Relaxed surfaces of Cs3SbO (P-4m2)

Miller indices refer to the conventional cell with roughly a = 9.2 Å, c = 9.2 Å. A slab's termination, or an adsorbate's site, needn't be the most stable one. Unless it was free, the lattice is the bulk crystal's, which may come from another functional.

A (112) slab (36 Cs, 12 O and 12 Sb atoms), relaxed in r2SCAN with the first 26 atoms held:
60
Lattice="13.1786 0 0 0 16.1836 0 0 0 28.0501" pbc="T T F"
Cs 3.219 1.586 12.018
Sb 9.884 5.426 12.016
Cs 3.371 9.675 12.015
Cs 9.96 1.315 12.211
Sb 3.295 5.564 12.21
Cs 9.808 9.404 12.208
O 12.076 11.183 12.517
Cs 3.295 13.942 12.611
O 1.103 9.387 13.796
Cs 0 2.812 14.025
Cs 6.589 2.812 14.025
Cs 6.756 6.919 13.979
Sb 0 10.904 14.025
Sb 6.589 10.904 14.025
Cs 13.012 15.013 13.983
Cs 13.012 6.795 14.068
Cs 6.756 14.889 14.071
O 1.103 12.421 14.254
Cs 3.295 7.866 15.44
O 12.076 10.625 15.534
Sb 3.295 0.06 15.84
Cs 9.96 4.31 15.839
Cs 9.808 12.404 15.842
Sb 9.884 0.199 16.034
Cs 3.219 4.039 16.032
Cs 3.371 12.133 16.036
Cs 2.945 15.891 8.121
Cs 9.738 14.773 8.255
Cs 10.001 2.653 8.676
Cs 8.338 7.745 8.78
Sb 9.971 10.977 8.82
O 7.633 1.107 9.003
O 5.123 15.38 9.802
Cs 13.13 12.495 9.977
Cs 0.407 4.199 10.105
Cs 6.575 12.37 10.07
Cs 12.683 8.392 10.195
Sb 6.717 0.086 10.306
Sb 13.042 0.257 10.291
Cs 6.353 3.991 10.285
O 7.934 14.955 10.922
O 6.282 1.265 11.717
Cs 9.896 13.248 12.041
Cs 9.896 8.56 16.009
O 6.282 4.359 16.333
O 7.934 6.853 17.128
Sb 6.717 5.538 17.744
Cs 6.353 1.633 17.765
Sb 13.042 5.368 17.759
Cs 0.407 1.426 17.945
Cs 12.683 13.416 17.855
Cs 6.575 9.439 17.98
Cs 13.13 9.313 18.073
O 5.123 6.428 18.248
O 7.633 4.518 19.047
Sb 9.971 10.831 19.23
Cs 8.338 14.063 19.27
Cs 10.001 2.972 19.374
Cs 9.738 7.035 19.796
Cs 2.945 5.917 19.929

A (100) slab (24 Cs, 8 O and 8 Sb atoms), relaxed in r2SCAN with the first 24 atoms held:
40
Lattice="9.3933 0 0 0 9.3186 0 0 0 34.782" pbc="T T F"
Cs 2.35 2.501 12.722
Cs 2.35 6.818 12.722
Cs 7.043 2.266 12.957
Cs 7.043 7.053 12.957
Cs 0.611 0 15.115
Sb 4.577 0 15.115
Sb 0 4.659 15.115
Cs 4.697 4.659 15.115
Cs 7.043 2.266 17.273
Cs 7.043 7.053 17.273
Cs 2.35 2.501 17.509
Cs 2.35 6.818 17.509
O 1.067 0 18.215
Sb 0 0 19.774
Cs 4.697 0 19.774
O 8.327 1.559 19.774
Sb 4.816 4.659 19.774
Cs 8.782 4.659 19.774
O 8.327 7.759 19.774
O 1.067 0 21.334
Cs 2.35 2.501 22.04
Cs 2.35 6.818 22.04
Cs 7.043 2.266 22.276
Cs 7.043 7.053 22.276
Cs 2.053 2.385 8.532
Cs 2.053 6.933 8.532
Cs 5.864 0 9.696
Cs 7.983 4.659 9.652
O 8.613 1.571 9.884
O 8.613 7.748 9.884
O 1.874 0 10.093
Sb 4.46 4.659 10.428
Sb 0.034 0 10.568
O 9.208 0 12.44
Sb 4.686 0 24.427
Sb 9.198 4.659 24.405
Cs 0.98 0 24.583
Cs 3.062 4.659 25.811
Cs 6.881 2.361 26.427
Cs 6.881 6.958 26.427
